Relaxed structures from a DFT study of the aqueous cleavage of the Si-H bond of Si(SiH3)3-H (a cluster model of silicon) by water (helped by H3PO4); 3 further explicit waters

They can include metastable forms and fragments. Learned potentials proposed many of the starting structures.

The reactants' complex (21 H, 8 O, 1 P and 4 Si atoms, singlet), relaxed in B3LYP-D4 in a continuum of water:
34
pbc="F F F"
Si -2.465 -0.355 -1.894
Si -1.804 -1.57 0.002
Si -3.132 -3.498 0.168
Si -2.104 -0.266 1.929
H -0.383 -1.978 -0.129
O 1.366 -1.671 -2.882
O 3.294 1.013 0.372
P 2.01 0.095 0.296
O 2.354 -1.178 -0.385
O 1.49 -0.152 1.752
O 0.875 0.938 -0.387
O 0.946 1.007 -2.963
O 1.061 2.016 3.085
O 2.866 3.393 1.488
H -1.977 1.046 -1.844
H -1.953 -0.994 -3.136
H -3.95 -0.325 -1.965
H -4.562 -3.115 0.308
H -2.749 -4.313 1.352
H -2.994 -4.348 -1.046
H -1.483 -0.91 3.116
H -1.53 1.095 1.769
H -3.562 -0.122 2.19
H 0.93 1.028 -1.404
H 0.528 -2.153 -2.803
H 3.156 1.923 0.768
H 1.701 -1.584 -1.955
H 1.287 0.685 2.303
H 1.738 1.434 -3.323
H 1.087 0.033 -3.094
H 0.154 2.322 2.925
H 1.639 2.641 2.591
H 3.638 3.796 1.917
H 2.527 4.069 0.879

The products' complex (21 H, 8 O, 1 P and 4 Si atoms, singlet), relaxed in B3LYP-D4 in a continuum of water:
34
pbc="F F F"
Si 2.647 1.735 -0.439
Si 0.379 1.917 -1.013
Si -0.128 4.111 -1.698
Si -0.161 0.45 -2.779
H -2.191 -1.163 4.651
O -0.497 1.544 0.38
O -0.49 -2.978 2.145
P -0.802 -1.775 1.335
O -0.023 -0.528 1.905
O -0.459 -1.878 -0.193
O -2.342 -1.469 1.36
O 2.026 -3.998 1.672
O -3.056 0.723 0.042
O 1.985 -2.562 -0.636
H 2.978 0.344 -0.031
H 3.467 2.092 -1.626
H 2.993 2.652 0.68
H 0.705 4.469 -2.877
H -1.561 4.221 -2.083
H 0.141 5.088 -0.609
H -1.599 0.076 -2.699
H 0.662 -0.785 -2.782
H 0.065 1.16 -4.068
H -2.646 -0.656 0.854
H -1.467 1.379 0.258
H -1.737 -0.556 4.712
H -0.135 0.311 1.358
H 0.517 -2.104 -0.408
H 1.973 -4.957 1.543
H 1.11 -3.717 1.912
H -3.267 0.566 -0.894
H -3.812 1.214 0.403
H 2.591 -1.809 -0.548
H 2.134 -3.117 0.173
